Relaxed structures from a DFT study of H on N's site at the threading mixed (a+c) dislocation in GaN (P63mc)

They can include metastable forms and reference structures, such as a clean host or a free molecule. Learned potentials proposed many of the starting structures, and made any amorphous part.

The defect in the dipole's cell (Ga336HN335), relaxed in r2SCAN:
672
Lattice="19.2073 -19.3712 2.4399 18.9034 19.3712 -3.2153 0 0 10.3674" pbc="T T T"
N 21.723 9.212 -1.767
N 17.011 11.974 -1.824
N 23.355 11.993 -1.782
N 20.201 11.978 -1.734
N 15.611 14.822 -1.74
N 18.786 14.762 -1.62
N 21.952 14.761 -1.616
Ga 28.045 7.447 -1.515
Ga 13.701 10.164 -1.519
Ga 15.303 7.289 -1.364
Ga 26.458 10.162 -1.371
N 20.646 17.537 -1.405
N 17.471 17.566 -1.398
Ga 15.423 12.937 -1.258
Ga 24.917 7.424 -1.205
Ga 16.918 10.105 -1.243
Ga 23.311 10.157 -1.172
Ga 24.953 12.916 -1.177
Ga 26.617 4.718 -1.141
Ga 18.555 7.344 -1.129
Ga 21.762 7.386 -1.082
Ga 20.132 10.128 -1.131
Ga 18.617 12.894 -1.092
Ga 21.8 12.906 -1.07
Ga 17.22 15.691 -0.954
Ga 20.331 4.612 -0.917
Ga 23.504 4.651 -0.95
Ga 20.399 15.672 -0.91
Ga 28.58 2.093 -0.821
Ga 22.281 1.871 -0.652
Ga 25.431 1.931 -0.724
Ga 19.097 18.45 -0.683
Ga 35.329 0.955 -0.603
Ga 32.199 1.241 -0.605
Ga 19.126 1.826 -0.633
Ga 30.28 -0.501 -0.517
Ga 27.267 -0.749 -0.397
N 32.567 4.774 -0.379
N 7.083 4.651 -0.273
Ga 12.845 0.544 -0.126
Ga 34.166 3.77 -0.112
N 10.357 4.587 -0.103
N 8.866 7.411 -0.057
Ga 29.11 -3.362 -0.016
Ga 9.882 0.848 0.037
Ga 6.736 0.918 0.049
Ga 3.573 0.922 0.066
N 10.536 10.226 0.109
N 12.123 7.333 0.238
Ga 16.777 -3.799 0.308
Ga 5.448 3.702 0.271
Ga 8.657 3.673 0.339
N 29.552 4.798 0.254
N 13.724 4.411 0.418
N 27.982 7.47 0.425
Ga 7.214 6.481 0.457
N 13.753 10.15 0.457
Ga 11.927 3.583 0.567
N 15.338 7.274 0.611
N 26.412 10.184 0.573
N 12.2 -4.773 0.724
Ga 31.185 4.078 0.707
Ga 10.429 6.425 0.651
N 24.894 7.418 0.741
N 16.937 10.11 0.724
N 15.427 12.954 0.719
Ga 15.394 -6.591 0.827
N 26.592 4.691 0.8
N 18.572 7.325 0.834
N 20.13 10.131 0.827
N 23.288 10.166 0.778
N 24.907 12.948 0.772
N 10.646 -7.439 0.882
Ga 31.559 -6.068 0.898
N 17.125 4.503 0.93
Ga 29.607 6.603 0.875
N 21.763 7.374 0.871
Ga 12.087 9.212 0.889
N 18.607 12.913 0.869
N 21.771 12.929 0.884
N 20.357 4.58 1.043
N 23.516 4.625 1.001
Ga 13.675 6.293 1.035
N 17.219 15.725 1.013
N 20.368 15.707 1.047
N 33.473 -1.752 1.066
N 28.64 2.009 1.129
Ga 28.023 9.272 1.057
Ga 13.775 11.983 1.149
N 7.56 -7.388 1.238
Ga 13.841 -4.063 1.183
N 25.473 1.886 1.234
Ga 15.299 9.153 1.222
Ga 12.277 -6.585 1.331
N 9.231 -4.665 1.269
N 32.243 1.3 1.332
N 16 1.643 1.348
N 19.154 1.782 1.325
N 22.315 1.837 1.305
Ga 26.505 6.532 1.305
Ga 24.888 9.248 1.342
N 19.065 18.493 1.272
Ga 33.183 -3.689 1.38
N 30.282 -0.527 1.401
N 35.355 1 1.354
Ga 28.193 3.836 1.389
Ga 16.959 6.394 1.416
Ga 18.529 9.189 1.425
Ga 16.981 11.962 1.397
Ga 10.696 -9.242 1.496
N 6.175 -4.607 1.505
N 27.319 -0.816 1.547
Ga 23.374 6.48 1.515
Ga 21.73 9.221 1.465
Ga 20.187 11.969 1.495
Ga 23.358 11.99 1.453
Ga 15.6 14.777 1.507
N 11.2 -1.983 1.563
N 21.054 -0.962 1.638
N 24.204 -0.916 1.588
Ga 15.592 3.516 1.584
Ga 20.195 6.447 1.552
Ga 18.77 14.739 1.608
Ga 21.937 14.746 1.617
N 8.063 -1.846 1.69
N 14.753 -1.362 1.699
N 17.884 -1.055 1.711
Ga 18.803 3.652 1.74
Ga 25.129 3.74 1.664
Ga 9.171 -6.504 1.781
N 29.309 -3.48 1.849
N 4.907 -1.828 1.774
Ga 35.135 -0.89 1.78
N 12.827 0.575 1.804
Ga 21.991 3.699 1.757
N 34.141 3.847 1.822
Ga 17.461 17.535 1.828
Ga 20.626 17.515 1.824
Ga 10.834 -3.821 1.85
N 22.988 -3.709 1.908
N 26.159 -3.664 1.914
Ga 32.099 -0.64 1.888
N 19.848 -3.75 2.001
N 3.601 0.946 2.021
N 6.762 0.945 2.004
N 9.898 0.889 1.988
Ga 23.951 0.956 2.014
Ga 27.133 1.054 1.953
Ga 30.356 1.451 2.001
N 23.07 -14.723 2.13
N 24.802 -6.459 2.137
Ga 7.778 -3.705 2.141
Ga 17.657 0.832 2.096
Ga 20.79 0.912 2.06
Ga 33.847 1.991 2.137
N 19.898 -14.727 2.2
N 23.265 -9.227 2.249
N 21.61 -6.49 2.168
N 16.756 -3.882 2.244
Ga 14.648 0.581 2.247
N 5.473 3.725 2.229
N 21.628 -11.983 2.269
N 24.829 -11.963 2.252
N 26.488 -9.189 2.31
N 28.059 -6.39 2.287
Ga 4.652 -3.689 2.269
Ga 22.686 -1.837 2.349
Ga 25.843 -1.782 2.313
Ga 28.999 -1.657 2.256
N 8.688 3.707 2.302
N 16.78 -14.667 2.39
N 18.472 -11.976 2.431
N 20.088 -9.252 2.351
N 18.465 -6.542 2.36
Ga 19.534 -1.884 2.421
Ga 12.874 -1.395 2.404
Ga 9.708 -0.997 2.389
N 7.235 6.497 2.417
Ga 19.609 -18.456 2.547
Ga 16.378 -2.036 2.525
Ga 3.36 -0.92 2.507
Ga 6.529 -0.925 2.461
N 11.96 3.606 2.525
N 31.067 3.752 2.52
N 16.934 -9.262 2.613
Ga 24.621 -4.583 2.62
N 10.465 6.441 2.618
Ga 21.477 -15.684 2.734
Ga 21.462 -4.625 2.664
Ga 27.896 -4.468 2.665
Ga 11.562 1.708 2.719
Ga 2.05 1.847 2.749
Ga 8.388 1.826 2.733
Ga 5.218 1.856 2.722
Ga 18.335 -15.686 2.849
N 15.335 -11.943 2.75
Ga 23.228 -7.372 2.821
N 15.336 -6.563 2.765
Ga 18.371 -4.687 2.844
N 29.546 6.536 2.813
Ga 20.061 -12.924 2.943
Ga 23.224 -12.904 2.854
Ga 21.694 -10.155 2.931
Ga 24.875 -10.117 2.903
Ga 20.08 -7.415 2.936
Ga 26.44 -7.311 2.867
N 31.42 -6.351 2.856
Ga 7.102 4.623 2.948
Ga 32.674 4.673 2.867
N 12.121 9.208 2.864
Ga 28.091 -10.094 3.032
N 13.787 -9.244 3.007
N 13.723 -3.779 3
N 13.735 6.305 3.014
N 27.974 9.241 2.998
Ga 18.549 -10.169 3.113
Ga 29.691 -7.258 3.139
Ga 10.361 4.542 3.11
N 13.748 12.051 3.111
Ga 16.937 -12.895 3.179
N 12.205 -11.899 3.195
Ga 16.963 -7.446 3.227
N 26.45 6.486 3.249
Ga 8.85 7.392 3.159
N 15.318 9.169 3.195
N 12.215 -6.528 3.271
Ga 15.311 -4.726 3.323
N 28.097 3.738 3.329
N 24.859 9.231 3.289
Ga 10.483 10.2 3.326
Ga 15.412 -10.15 3.443
N 10.64 -9.209 3.437
N 33.299 -3.533 3.367
N 16.982 6.38 3.382
Ga 12.08 7.308 3.447
N 18.538 9.191 3.386
N 21.721 9.213 3.418
N 16.981 11.987 3.363
N 23.352 11.993 3.402
N 15.534 3.525 3.525
Ga 29.698 4.74 3.498
N 20.184 6.425 3.509
N 23.341 6.448 3.465
N 20.191 11.98 3.452
N 15.542 14.825 3.471
Ga 13.831 -12.81 3.592
Ga 31.754 -4.608 3.607
N 25.067 3.682 3.61
N 18.766 14.763 3.569
N 21.946 14.761 3.571
Ga 13.839 -7.449 3.666
N 9.111 -6.462 3.724
N 35.132 -0.825 3.737
N 18.763 3.622 3.699
N 21.943 3.657 3.711
Ga 13.759 4.425 3.654
Ga 28.044 7.446 3.669
Ga 13.69 10.153 3.683
N 10.738 -3.736 3.785
N 32.099 -0.61 3.828
Ga 15.301 7.288 3.824
Ga 26.457 10.162 3.812
N 20.646 17.536 3.78
N 17.469 17.567 3.788
Ga 12.268 -10.112 3.865
N 27.082 0.98 3.912
N 30.293 1.332 3.941
Ga 16.911 10.11 3.942
Ga 15.371 12.929 3.941
Ga 12.35 -4.728 3.97
N 17.61 0.791 4.045
N 20.74 0.863 4.013
N 23.895 0.901 3.97
Ga 26.62 4.714 4.042
Ga 24.917 7.423 3.979
Ga 23.31 10.157 4.012
Ga 24.951 12.916 4.008
Ga 10.713 -7.419 4.127
N 7.712 -3.655 4.086
N 33.844 2.073 4.088
Ga 17.081 4.556 4.144
Ga 18.554 7.346 4.056
Ga 21.763 7.386 4.102
Ga 20.129 10.129 4.055
Ga 18.601 12.894 4.095
Ga 21.794 12.906 4.115
N 4.602 -3.648 4.22
N 28.972 -1.776 4.228
N 14.611 0.553 4.179
Ga 23.508 4.647 4.234
Ga 17.203 15.694 4.249
N 22.643 -1.889 4.303
N 25.809 -1.841 4.269
Ga 33.504 -1.736 4.288
N 12.82 -1.321 4.339
N 9.65 -0.945 4.349
Ga 20.333 4.612 4.268
Ga 20.389 15.672 4.278
N 19.486 -1.938 4.376
N 6.473 -0.877 4.417
Ga 28.596 2.08 4.365
N 19.636 -18.424 4.502
Ga 7.586 -7.387 4.48
Ga 9.262 -4.691 4.514
N 16.377 -2.115 4.475
N 3.313 -0.878 4.462
Ga 22.29 1.867 4.531
Ga 25.449 1.914 4.46
Ga 19.098 18.45 4.503
N 21.419 -4.666 4.616
N 24.609 -4.621 4.578
Ga 35.346 0.964 4.578
Ga 32.206 1.235 4.567
Ga 15.979 1.718 4.571
Ga 19.131 1.825 4.551
N 21.496 -15.661 4.688
Ga 6.17 -4.622 4.742
N 27.903 -4.543 4.659
Ga 30.316 -0.537 4.654
N 11.5 1.793 4.677
N 2.005 1.888 4.702
N 5.175 1.897 4.677
N 8.349 1.875 4.69
N 18.342 -15.655 4.798
N 23.233 -12.889 4.809
N 23.206 -7.388 4.776
N 26.438 -7.337 4.832
N 18.297 -4.745 4.788
Ga 11.149 -2.069 4.797
Ga 24.198 -0.885 4.817
Ga 27.342 -0.811 4.774
N 32.571 4.777 4.803
N 20.054 -12.908 4.893
N 21.678 -10.154 4.882
N 24.879 -10.117 4.861
N 20.034 -7.435 4.884
Ga 8.034 -1.879 4.917
Ga 14.727 -1.281 4.937
Ga 17.869 -0.994 4.934
Ga 21.039 -0.924 4.865
N 7.084 4.651 4.911
N 28.11 -10.103 5.001
Ga 4.882 -1.85 5.003
N 16.908 -12.873 5.12
N 18.513 -10.17 5.058
N 29.709 -7.293 5.116
Ga 22.984 -3.675 5.134
Ga 26.185 -3.628 5.117
Ga 12.847 0.544 5.057
Ga 34.167 3.771 5.071
N 10.358 4.588 5.082
N 8.865 7.412 5.128
N 16.894 -7.477 5.169
Ga 19.843 -3.71 5.233
Ga 9.884 0.848 5.221
Ga 6.739 0.918 5.233
Ga 18.092 -17.52 5.261
N 15.193 -4.817 5.26
Ga 29.454 -3.539 5.297
Ga 3.578 0.923 5.25
N 10.526 10.229 5.3
Ga 19.951 -14.762 5.433
Ga 23.107 -14.749 5.359
N 15.356 -10.168 5.385
Ga 21.612 -6.463 5.4
Ga 24.788 -6.43 5.364
N 31.337 -4.414 5.431
N 29.551 4.8 5.437
N 12.123 7.339 5.422
N 13.764 -12.853 5.531
Ga 21.658 -11.993 5.502
Ga 24.838 -11.971 5.477
Ga 23.27 -9.214 5.478
Ga 26.471 -9.183 5.53
Ga 28.014 -6.375 5.492
Ga 16.781 -3.799 5.491
Ga 5.449 3.703 5.455
Ga 8.658 3.674 5.523
Ga 16.855 -14.72 5.63
Ga 20.115 -9.242 5.587
N 13.763 -7.485 5.606
Ga 18.488 -6.513 5.601
N 13.726 4.415 5.603
Ga 7.214 6.481 5.642
N 27.981 7.471 5.609
Ga 18.524 -11.994 5.67
N 13.722 10.203 5.651
N 12.205 -10.142 5.805
Ga 11.929 3.585 5.751
Ga 10.43 6.428 5.835
N 15.33 7.292 5.795
N 26.411 10.185 5.757
Ga 16.982 -9.273 5.855
Ga 31.271 -6.355 5.946
N 12.201 -4.773 5.907
Ga 31.187 4.087 5.888
N 24.893 7.419 5.924
N 16.926 10.123 5.905
N 15.381 12.965 5.898
Ga 15.401 -11.98 5.991
Ga 15.395 -6.591 6.01
N 26.591 4.692 5.984
N 18.569 7.331 6.018
N 20.123 10.135 6.011
N 23.285 10.168 5.962
N 24.904 12.949 5.956
N 10.645 -7.44 6.066
N 17.122 4.509 6.114
Ga 29.607 6.605 6.059
N 21.761 7.376 6.055
Ga 12.081 9.222 6.078
N 18.586 12.917 6.052
N 21.762 12.93 6.068
N 33.5 -1.67 6.249
N 20.356 4.582 6.227
N 23.516 4.626 6.185
Ga 13.674 6.3 6.22
Ga 28.022 9.273 6.241
N 17.131 15.721 6.197
N 20.336 15.705 6.232
Ga 13.844 -9.275 6.251
N 28.645 2.01 6.315
Ga 13.683 12.091 6.321
Ga 12.275 -11.939 6.438
N 7.558 -7.388 6.422
Ga 13.843 -4.064 6.366
N 25.477 1.883 6.416
Ga 15.281 9.184 6.404
Ga 12.277 -6.586 6.515
N 9.23 -4.666 6.454
Ga 33.214 -3.542 6.546
N 35.363 1.015 6.54
N 32.24 1.317 6.51
N 16.001 1.645 6.532
N 19.155 1.784 6.509
N 22.317 1.837 6.488
Ga 26.504 6.534 6.489
Ga 24.885 9.249 6.526
N 19.043 18.488 6.456
N 30.294 -0.538 6.58
Ga 28.193 3.838 6.571
Ga 16.954 6.403 6.599
Ga 18.52 9.197 6.609
Ga 21.726 9.225 6.648
Ga 16.95 11.978 6.579
Ga 23.352 11.992 6.636
Ga 10.696 -9.243 6.68
N 6.172 -4.607 6.689
N 11.201 -1.983 6.747
N 27.332 -0.835 6.72
Ga 20.192 6.45 6.735
Ga 23.373 6.481 6.698
Ga 20.174 11.976 6.678
Ga 15.437 14.788 6.667
N 21.058 -0.961 6.821
N 24.211 -0.917 6.771
Ga 15.59 3.519 6.767
Ga 25.13 3.74 6.845
Ga 18.717 14.744 6.789
Ga 21.918 14.748 6.799
N 8.063 -1.846 6.874
N 14.754 -1.36 6.883
N 17.887 -1.054 6.895
Ga 18.802 3.655 6.923
Ga 21.99 3.701 6.94
Ga 9.17 -6.504 6.965
Ga 10.834 -3.821 7.034
N 4.907 -1.829 6.958
Ga 35.155 -0.862 6.983
N 12.827 0.576 6.987
N 34.141 3.853 7.005
Ga 17.428 17.528 7.011
Ga 20.61 17.514 7.007
N 22.997 -3.707 7.088
N 26.183 -3.661 7.077
Ga 32.104 -0.595 7.086
Ga 27.134 1.05 7.123
N 18.051 -17.464 7.215
N 19.852 -3.748 7.183
N 29.413 -3.531 7.243
N 3.602 0.946 7.206
N 6.763 0.945 7.188
N 9.898 0.889 7.172
Ga 20.79 0.914 7.243
Ga 23.951 0.957 7.196
Ga 30.359 1.478 7.188
N 23.072 -14.722 7.314
N 24.803 -6.458 7.322
Ga 7.776 -3.705 7.325
Ga 17.657 0.834 7.279
Ga 33.849 2 7.321
N 19.901 -14.725 7.383
N 24.829 -11.964 7.435
N 23.265 -9.226 7.432
N 21.611 -6.489 7.352
N 16.759 -3.881 7.427
Ga 28.989 -1.622 7.439
Ga 14.648 0.582 7.43
N 5.476 3.727 7.414
N 21.629 -11.982 7.453
N 20.088 -9.251 7.534
N 26.485 -9.192 7.492
N 18.466 -6.541 7.544
N 28.044 -6.398 7.457
Ga 4.648 -3.689 7.454
Ga 22.688 -1.836 7.53
Ga 25.842 -1.78 7.494
N 8.69 3.709 7.486
N 16.782 -14.667 7.574
N 18.473 -11.975 7.615
Ga 19.535 -1.883 7.604
Ga 12.874 -1.394 7.587
Ga 9.708 -0.997 7.573
Ga 6.529 -0.925 7.646
N 7.241 6.504 7.603
Ga 19.618 -18.452 7.731
Ga 16.379 -2.035 7.708
Ga 3.36 -0.92 7.692
N 11.961 3.608 7.709
N 31.063 3.753 7.699
N 16.934 -9.261 7.797
Ga 21.466 -4.624 7.846
Ga 24.623 -4.581 7.796
N 10.468 6.447 7.802
Ga 21.48 -15.683 7.918
N 15.336 -11.942 7.933
N 15.336 -6.562 7.949
N 31.313 -6.259 7.908
Ga 27.818 -4.502 7.859
Ga 11.562 1.709 7.902
Ga 2.051 1.847 7.933
Ga 8.388 1.827 7.917
Ga 5.219 1.857 7.906
Ga 18.339 -15.682 8.032
Ga 23.225 -12.904 8.038
Ga 23.227 -7.371 8.006
Ga 18.374 -4.686 8.027
N 29.547 6.537 7.997
N 12.126 9.222 8.05
Ga 20.062 -12.922 8.127
Ga 21.694 -10.154 8.114
Ga 24.873 -10.119 8.088
Ga 20.08 -7.413 8.12
Ga 26.434 -7.319 8.059
Ga 7.105 4.628 8.132
Ga 32.672 4.674 8.052
Ga 28.086 -10.094 8.227
N 13.787 -9.243 8.191
Ga 31.08 -4.32 8.231
N 13.724 -3.778 8.183
N 13.733 6.309 8.198
N 27.974 9.242 8.181
Ga 18.549 -10.168 8.297
Ga 10.361 4.546 8.293
Ga 8.86 7.408 8.343
N 13.799 12.054 8.294
Ga 16.938 -12.894 8.362
N 12.206 -11.899 8.379
Ga 16.963 -7.445 8.411
Ga 29.672 -7.248 8.355
N 26.449 6.489 8.432
N 15.326 9.166 8.374
N 12.215 -6.527 8.455
Ga 15.311 -4.724 8.506
N 33.005 -3.588 8.494
N 28.094 3.747 8.509
N 24.859 9.232 8.472
Ga 10.515 10.27 8.503
Ga 15.413 -10.149 8.627
N 10.639 -9.208 8.621
N 16.983 6.379 8.564
N 23.34 6.45 8.648
Ga 12.08 7.319 8.631
N 18.543 9.186 8.569
N 15.532 3.526 8.707
Ga 29.698 4.743 8.683
N 20.185 6.425 8.692
Ga 13.833 -12.808 8.776
Ga 13.839 -7.448 8.85
N 25.061 3.691 8.791
Ga 13.756 4.427 8.835
N 9.109 -6.462 8.908
N 35.083 -0.844 8.932
N 18.761 3.623 8.881
N 21.94 3.659 8.893
Ga 12.267 -10.111 9.049
N 10.736 -3.736 8.969
N 32.063 -0.596 9.022
N 27.054 1.008 9.082
N 30.283 1.356 9.126
Ga 12.35 -4.727 9.153
N 17.606 0.792 9.228
N 20.733 0.864 9.196
N 23.882 0.907 9.152
Ga 10.712 -7.418 9.31
N 7.707 -3.655 9.27
N 33.837 2.075 9.27
Ga 17.08 4.555 9.326
N 4.59 -3.649 9.404
N 25.772 -1.832 9.449
N 28.872 -1.654 9.376
N 14.609 0.553 9.363
N 22.623 -1.889 9.484
Ga 33.424 -1.774 9.478
N 12.818 -1.321 9.522
N 9.648 -0.945 9.533
N 19.477 -1.939 9.558
N 3.303 -0.88 9.646
N 6.468 -0.878 9.601
N 19.638 -18.424 9.687
Ga 7.584 -7.386 9.663
Ga 9.259 -4.69 9.697
N 16.373 -2.115 9.658
N 21.398 -4.67 9.797
N 24.554 -4.626 9.752
N 27.723 -4.553 9.801
H 30.551 -4.043 9.77
Ga 15.976 1.719 9.755
N 21.498 -15.661 9.872
Ga 6.163 -4.621 9.925
N 11.498 1.793 9.86
N 1.998 1.886 9.886
N 5.172 1.896 9.861
N 8.347 1.875 9.873
N 18.344 -15.651 9.982
N 23.236 -12.888 9.993
N 24.883 -10.115 10.046
N 23.204 -7.391 9.96
N 26.443 -7.333 10.023
N 18.289 -4.747 9.971
Ga 11.147 -2.069 9.981
Ga 21.027 -0.922 10.05
Ga 24.169 -0.877 10.002
N 20.055 -12.907 10.077
N 21.679 -10.154 10.065
N 20.032 -7.437 10.068
Ga 8.03 -1.879 10.101
Ga 14.724 -1.281 10.12
Ga 17.863 -0.993 10.117
N 18.513 -10.17 10.241
N 28.128 -10.078 10.192
Ga 4.875 -1.851 10.186
N 16.909 -12.871 10.304
N 29.769 -7.191 10.321
Ga 22.952 -3.675 10.32
Ga 26.089 -3.622 10.325
Ga 18.098 -17.513 10.448
N 16.893 -7.478 10.353
N 15.19 -4.817 10.443
Ga 19.831 -3.71 10.418
Ga 23.109 -14.748 10.543
Ga 24.786 -6.43 10.546
Ga 19.953 -14.76 10.618
N 15.356 -10.168 10.568
Ga 21.609 -6.464 10.584
N 13.763 -12.853 10.716
Ga 21.659 -11.993 10.686
Ga 24.841 -11.969 10.661
Ga 23.272 -9.215 10.662
Ga 26.477 -9.175 10.715
Ga 28.032 -6.348 10.686
Ga 16.856 -14.717 10.814
Ga 20.115 -9.243 10.771
N 13.763 -7.485 10.79
Ga 18.486 -6.514 10.784
Ga 18.524 -11.994 10.854
N 12.205 -10.142 10.988
Ga 16.982 -9.273 11.039
Ga 15.4 -11.98 11.175
Ga 13.844 -9.274 11.434
Ga 12.274 -11.938 11.622
N 18.04 -17.47 12.401
